Relaxed surfaces of Ba5Ag6C32 (P2/m)

Miller indices refer to the conventional cell with roughly a = 8.6 Å, b = 4.9 Å, c = 15.9 Å, beta = 100.3°. A slab's termination, or an adsorbate's site, needn't be the most stable one. Unless it was free, the lattice is the bulk crystal's, which may come from another functional.

A (213) slab (30 Ag, 25 Ba and 160 C atoms), relaxed in r2SCAN+rVV10 with the first 82 atoms held:
215
Lattice="13.0616 0 0 -3.69 19.5553 0 0 0 28.4672" pbc="T T F"
C 6.056 1.701 11.914
Ag 3.763 15.499 11.942
C 12.593 1.784 11.987
C 6.083 7.977 11.97
C -0.441 8.061 12.043
Ag -1.838 13.818 12.015
Ag 0.963 14.658 11.979
C 4.659 1.586 12.167
C 11.198 1.577 12.172
C 3.284 7.65 12.404
C 8.399 1.183 12.549
C 9.809 7.744 12.466
C 1.859 1.289 12.617
C 8.412 7.531 12.644
Ba 0.033 10.993 12.588
C 1.889 7.528 12.653
Ba 6.56 17.388 12.693
C 6.998 1.04 12.78
C 0.461 1.134 12.842
C 5.612 7.176 13.05
C -0.91 7.267 13.132
C 4.191 0.726 13.2
Ag 8.417 14.494 13.194
C 10.728 0.809 13.273
Ba 7.471 3.905 13.266
C 4.213 7 13.259
C 10.751 7.084 13.332
Ag 2.834 12.87 13.338
Ag 5.626 13.682 13.266
C 2.79 0.542 13.401
C 9.329 0.633 13.482
C 1.419 6.675 13.69
C 7.943 6.769 13.752
Ba 4.692 9.977 13.839
C -0.009 0.281 13.879
C 6.53 0.278 13.889
C 0.02 6.52 13.915
Ba -1.843 16.371 13.944
C 6.542 6.626 13.983
C 5.133 0.065 14.066
C 11.657 0.159 14.128
C 3.743 6.232 14.36
C 10.282 6.223 14.365
C 2.348 6.025 14.545
Ag 0.028 13.547 14.517
C -1.369 19.304 14.489
C 8.885 6.109 14.618
Ag 7.488 11.866 14.59
Ag 10.289 12.706 14.554
C 5.168 19.387 14.562
C -2.766 19.189 14.742
C 3.773 19.18 14.747
C -0.451 5.698 14.979
C 6.073 5.792 15.041
C 0.974 18.786 15.124
C 4.676 5.579 15.219
C 11.215 5.576 15.228
Ba 9.359 9.041 15.163
C 7.496 18.892 15.192
Ba 2.824 15.435 15.268
C -0.427 18.643 15.355
C 6.097 18.737 15.417
C 1.877 5.224 15.625
C 8.416 5.315 15.707
Ba 3.735 1.952 15.841
C 0.478 5.048 15.834
Ag 1.89 11.73 15.841
Ag 4.682 12.542 15.769
C -3.235 18.329 15.775
C 3.303 18.412 15.848
C 7.015 5.131 15.907
Ag -0.901 10.918 15.913
C 8.426 18.145 15.976
C 1.904 18.236 16.057
C 10.745 4.722 16.265
C 4.208 4.817 16.327
Ba 0.956 8.025 16.414
C 9.347 4.568 16.49
Ba 7.483 14.419 16.519
C -0.896 17.881 16.464
C 5.627 17.884 16.454
C 2.807 4.674 16.558
Ba -2.422 13.356 8.245
Ba 8.812 7.064 8.33
Ba 0.637 7.205 8.325
C -1.279 11.057 8.295
C -0.028 11.47 8.323
Ag -0.156 17.558 8.436
Ag 2.613 18.087 8.35
C 5.25 11.194 8.47
C 6.497 11.512 8.469
Ag -2.868 16.715 8.51
C 8.942 10.929 8.74
C 10.304 5.062 8.801
C 11.624 5.436 8.776
C 2.389 10.89 8.752
C 5.074 5.332 8.945
C 1.013 10.694 8.95
C 7.561 10.666 8.905
Ba 9.159 0.633 8.987
C 3.845 5.187 9.08
C 7.53 4.76 9.182
C -1.832 10.162 9.245
Ba 3.639 13.233 9.17
C 0.938 4.814 9.306
C 4.676 10.192 9.281
C -0.449 4.569 9.422
C 6.163 4.562 9.414
C 3.267 10.041 9.467
C 9.813 10.052 9.451
Ag 7.507 17.29 9.465
C 9.832 3.988 9.612
Ag 1.673 15.764 9.558
Ag 4.683 16.91 9.743
C 8.397 3.823 9.79
C 3.238 4.169 9.841
C 7.03 9.655 9.834
C 0.504 9.718 9.907
C 1.834 3.979 9.978
C -0.905 9.519 10.112
C 5.628 9.485 10.074
C 5.609 3.484 10.246
C 12.137 3.475 10.239
Ba -2.667 19.381 10.159
C 10.741 3.22 10.375
C 4.2 3.326 10.468
C 2.824 9.148 10.497
C 9.357 9.185 10.507
Ag -1.008 16.134 10.614
C 7.93 2.778 10.672
C 1.432 9.004 10.73
C 7.955 8.988 10.701
Ag 6.457 14.889 10.785
C 6.525 2.597 10.886
C 1.391 2.946 10.858
Ag 9.278 15.638 10.88
C 0 2.72 11.007
C 5.156 8.617 11.106
C -1.376 8.708 11.188
C 10.268 2.272 11.347
C 3.758 8.453 11.322
Ba 8.209 11.997 11.32
C 3.728 2.326 11.379
C 10.287 8.56 11.401
C 8.874 2.05 11.499
Ba 1.801 18.261 11.46
C 2.335 2.183 11.611
C 0.954 8.177 11.799
C 7.48 8.18 11.778
C -2.295 17.706 16.668
C 4.238 17.765 16.699
C 0.001 4.244 16.922
Ag 6.539 10.755 16.941
C 6.545 4.281 16.951
Ag 9.329 11.615 17.037
C 11.668 4.047 17.106
C 1.435 17.428 17.135
C 7.957 17.391 17.102
C 5.152 4.176 17.207
Ag 3.755 10.184 17.186
C 0.038 17.232 17.33
C 6.562 17.249 17.316
C 8.873 3.718 17.545
C 2.333 3.789 17.583
Ba 5.607 7.166 17.63
C 0.941 3.545 17.734
C -2.763 16.865 17.727
C 3.773 16.901 17.737
C 7.489 3.602 17.79
Ba -0.989 13.492 17.777
C 2.382 16.743 17.958
C 8.89 16.72 17.963
C 11.194 3.16 18.135
Ag 11.15 9.642 18.178
Ag 0.869 10.558 18.236
C 9.797 2.98 18.34
C 4.674 3.353 18.284
C 6.093 16.362 18.33
Ag 8.349 9.234 18.422
C -0.427 16.446 18.438
C 3.275 3.13 18.471
C 4.699 16.109 18.465
Ba 10.287 6.262 18.744
C -1.836 16.263 18.65
C 0.495 2.64 18.759
C 7.034 2.727 18.819
C 12.165 2.465 18.921
C 1.947 15.794 18.937
C 5.647 2.613 19.024
C 8.433 15.803 18.973
C 7.012 15.58 19.073
C 0.554 15.741 19.22
Ag 2.855 8.568 19.26
C 4.214 15.027 19.292
C 2.747 2.148 19.435
C 9.226 2.055 19.366
Ag 5.584 9.845 19.385
Ag 0.074 8.09 19.484
C 2.839 14.897 19.549
C 1.383 1.906 19.602
C 7.877 1.929 19.61
C 6.541 14.359 19.643
C 5.221 14.045 19.716
C 9.318 14.975 19.74
C -2.39 15.332 19.662
C 11.614 1.488 19.832
C 10.361 1.452 19.913
C 5.023 1.748 19.922
Ba -3.154 18.958 19.868
Ba 3.187 12.298 19.955
C 3.82 1.508 20.14
Ba 1.736 5.068 20.063
C -0.056 14.928 20.197
Ba 8.124 12.415 20.319
C -1.289 14.765 20.385

A (212) slab (24 Ag, 20 Ba and 128 C atoms), relaxed in r2SCAN+rVV10 with the first 65 atoms held:
172
Lattice="13.0616 0 0 5.6363 17.7903 0 0 0 27.0092" pbc="T T F"
C 17.284 15.414 11.411
C 10.759 15.507 11.471
C 11.203 3.206 11.742
C 9.364 15.329 11.684
C 15.886 15.337 11.678
C 4.681 3.307 11.81
C 9.804 3.062 11.975
C 3.28 3.155 12.035
Ba 10.283 6.091 12.118
C 6.565 14.994 12.114
C 13.087 15.108 12.166
Ag 5.619 9.721 12.272
Ba 0 0 12.43
C 7.01 2.802 12.448
Ag 2.818 8.895 12.43
C 5.164 14.886 12.364
C 11.688 14.988 12.411
C 13.534 2.904 12.496
Ag 13.079 8.069 12.588
C 5.611 2.682 12.694
C 12.133 2.797 12.745
Ba 8.415 11.699 12.742
C 15.418 14.635 12.825
C 8.894 14.729 12.885
C 14.017 14.483 13.05
C 7.495 14.585 13.117
C 2.812 2.453 13.182
C 9.334 2.461 13.176
C 7.939 2.283 13.388
C 1.414 2.376 13.448
Ba 1.889 5.357 13.563
C 4.695 14.292 13.571
C 11.218 14.294 13.561
Ag 10.273 8.909 13.657
Ag 7.481 8.116 13.845
C 16.36 14.107 13.777
C 9.823 14.209 13.825
C 5.14 2.022 13.865
C 11.664 2.124 13.913
Ag 4.69 7.322 14.033
C 3.744 1.937 14.129
C 10.267 1.939 14.119
Ba 13.074 10.875 14.127
C 13.548 13.855 14.242
C 7.024 13.948 14.302
C 5.629 13.77 14.514
C 12.151 13.778 14.508
C 7.468 1.647 14.573
C 0.945 1.748 14.64
C 6.069 1.503 14.805
C 12.606 1.596 14.865
Ba 6.547 4.532 14.948
C 15.891 13.435 14.945
C 9.351 13.549 14.996
Ag 14.945 8.162 15.102
C 14.49 13.327 15.194
C 7.953 13.429 15.242
C 3.274 1.243 15.279
C 9.799 1.345 15.326
Ag 12.144 7.336 15.26
Ba 14.963 16.231 15.26
Ag 9.344 6.51 15.418
C 1.876 1.123 15.524
C 8.398 1.238 15.576
Ba 4.68 10.14 15.572
Ba 3.055 2.147 8.091
Ba 9.629 7.529 8.073
C 12.98 0.014 8.248
Ag 4.625 11.737 8.341
C 6.003 5.228 8.387
C 6.427 0.115 8.495
C 4.755 5.033 8.521
Ba 14.583 7.588 8.507
C 17.413 17.589 8.492
C 5.177 0.057 8.562
Ag 14.938 11.196 8.572
C 12.557 5.837 8.722
Ag 12.19 10.246 8.674
Ba 7.425 13.969 8.658
C 7.987 17.409 8.793
C 14.557 17.479 8.847
C 1.863 4.981 9.007
C 11.232 5.649 8.955
C 6.629 17.178 8.976
C 8.439 5.15 9.096
C 13.205 17.358 9.092
C 7.088 4.789 9.208
C 13.543 4.929 9.309
Ag 9.448 11.105 9.541
C 16.786 16.799 9.46
C 10.265 16.913 9.513
C 4.174 4.453 9.682
C 10.743 4.569 9.75
C 8.875 16.715 9.666
C 15.4 16.728 9.685
Ag 6.665 10.641 9.849
C 2.765 4.394 9.924
C 9.324 4.397 9.926
Ag 3.876 9.571 9.914
Ba 12.232 13.248 9.933
C 6.095 16.273 10.015
C 17.756 16.104 10.241
C 12.634 16.496 10.168
C 6.55 3.997 10.328
C 13.066 4.112 10.397
C 11.233 16.297 10.362
C 5.149 3.901 10.589
C 11.669 3.909 10.593
Ba 5.733 6.884 10.776
C 8.427 15.907 10.767
C 14.945 15.94 10.783
Ag 13.959 10.228 10.924
C 8.872 3.594 11.026
C 7.038 15.706 10.959
C 13.56 15.843 11.032
C 2.331 3.667 11.078
Ag 8.449 8.881 11.242
Ag 11.2 9.711 11.197
C 7.476 3.477 11.28
C 13.997 3.52 11.297
Ba 16.747 12.372 11.378
C 11.684 13.135 15.687
C 5.15 13.157 15.722
C 10.293 12.999 15.912
C 16.812 12.978 15.945
C 5.602 0.806 15.957
C 12.139 0.849 15.992
C 4.216 0.617 16.162
C 10.749 0.8 16.272
C 14.018 12.614 16.326
Ba 11.124 3.742 16.443
Ag 3.68 6.327 16.421
Ag 6.617 7.423 16.398
C 7.487 12.781 16.435
C 1.403 0.335 16.636
C 12.614 12.5 16.564
C 7.914 0.516 16.719
Ag 13.961 5.727 16.678
C 6.08 12.65 16.68
C 6.539 0.209 16.845
C 13.058 0.2 16.871
C 16.347 12.167 17.041
C 14.928 11.825 17.067
C 9.87 12.329 17.108
C 9.412 17.555 17.23
C 10.285 0.058 17.41
C 8.462 12.281 17.358
C 8.01 17.432 17.438
Ba 9.702 9.318 17.507
Ba 2.99 3.021 17.591
C 12.125 11.58 17.562
C 14.521 17.728 17.597
C 14.387 10.669 17.676
Ag 11.326 6.518 17.778
C 5.512 11.912 17.839
C 11.67 17.044 17.82
Ag 8.49 5.826 17.894
C 13.022 10.52 17.935
C 18.117 17.104 17.911
Ag 5.719 5.318 17.984
C 4.163 11.577 17.975
C 10.765 11.66 17.978
C 10.321 16.806 18.012
C 16.751 16.986 18.149
C 7.398 16.589 18.393
C 13.95 16.73 18.397
C 7.882 11.62 18.478
C 12.755 16.311 18.502
C 6.167 16.489 18.513
C 6.641 11.538 18.593
Ba 14.417 8.334 18.66
Ba 10.791 14.368 18.98

A (102) slab (12 Ag, 10 Ba and 64 C atoms), relaxed in r2SCAN+rVV10 with the first 43 atoms held:
86
Lattice="4.9391 0 0 0 25.2712 0 0 0 27.8422" pbc="T T F"
C 2.47 9.151 11.797
C 1.236 17.248 11.817
C 3.703 17.248 11.817
Ba 2.47 21.749 11.817
C 0 9.095 11.865
Ag 0 1.805 11.98
Ag 2.47 25.175 12.081
Ba 0 5.275 12.155
C 0 17.813 12.244
C 2.47 17.837 12.211
C 1.236 9.671 12.284
C 3.703 9.671 12.284
C 0 19.008 13.025
C 2.47 18.956 13.094
C 1.236 10.807 13.169
C 3.703 10.807 13.169
Ag 2.47 2.544 13.327
C 1.236 19.553 13.484
C 3.703 19.553 13.484
C 0 11.352 13.628
C 2.47 11.403 13.559
C 0 12.546 14.41
C 2.47 12.522 14.442
C 1.236 20.688 14.369
C 3.703 20.688 14.369
Ba 0 25.084 14.499
Ag 2.47 5.184 14.572
Ag 0 3.284 14.673
Ba 2.47 8.611 14.836
C 1.236 13.112 14.836
C 3.703 13.112 14.836
C 0 21.265 14.788
C 2.47 21.209 14.856
C 1.236 14.231 15.711
C 3.703 14.231 15.711
C 2.47 22.333 15.734
C 0 22.307 15.764
Ag 0 5.908 15.961
Ba 0 18.544 15.961
C 0 14.78 16.159
C 2.47 14.754 16.189
C 1.236 22.856 16.212
C 3.703 22.856 16.212
C 1.236 3.798 8.348
C 3.703 3.798 8.348
C 0 4.469 8.569
C 2.47 4.487 8.583
Ba 2.47 1.559 8.944
C 0 5.796 9.161
C 2.47 5.79 9.201
Ba 0 18.189 9.384
C 1.235 6.401 9.542
C 3.705 6.401 9.542
Ag 2.47 23.765 9.561
Ba 0 11.105 9.684
C 1.237 13.414 9.862
C 3.702 13.414 9.862
C 0 14.088 10.123
C 2.47 14.077 10.112
C 1.235 7.543 10.398
C 3.704 7.543 10.398
C 0 15.406 10.735
C 2.47 15.409 10.701
C 0 8.07 10.869
C 2.47 8.061 10.874
Ag 0 24.378 10.875
C 1.238 16.025 11.067
C 3.701 16.025 11.067
C 0 15.96 16.978
C 2.47 15.992 16.954
C 1.235 24.015 17.044
C 3.704 24.015 17.044
Ag 2.47 6.803 17.24
C 1.236 16.643 17.241
C 3.703 16.643 17.241
Ba 0 11.911 17.344
Ag 0 8.258 17.354
C 0 24.628 17.413
C 2.47 24.642 17.358
C 2.47 0.696 17.928
Ba 2.47 3.696 17.867
C 0 0.707 17.95
C 1.235 1.386 18.15
C 3.704 1.386 18.15
Ag 2.47 9.47 18.254
Ag 0 9.636 19.65
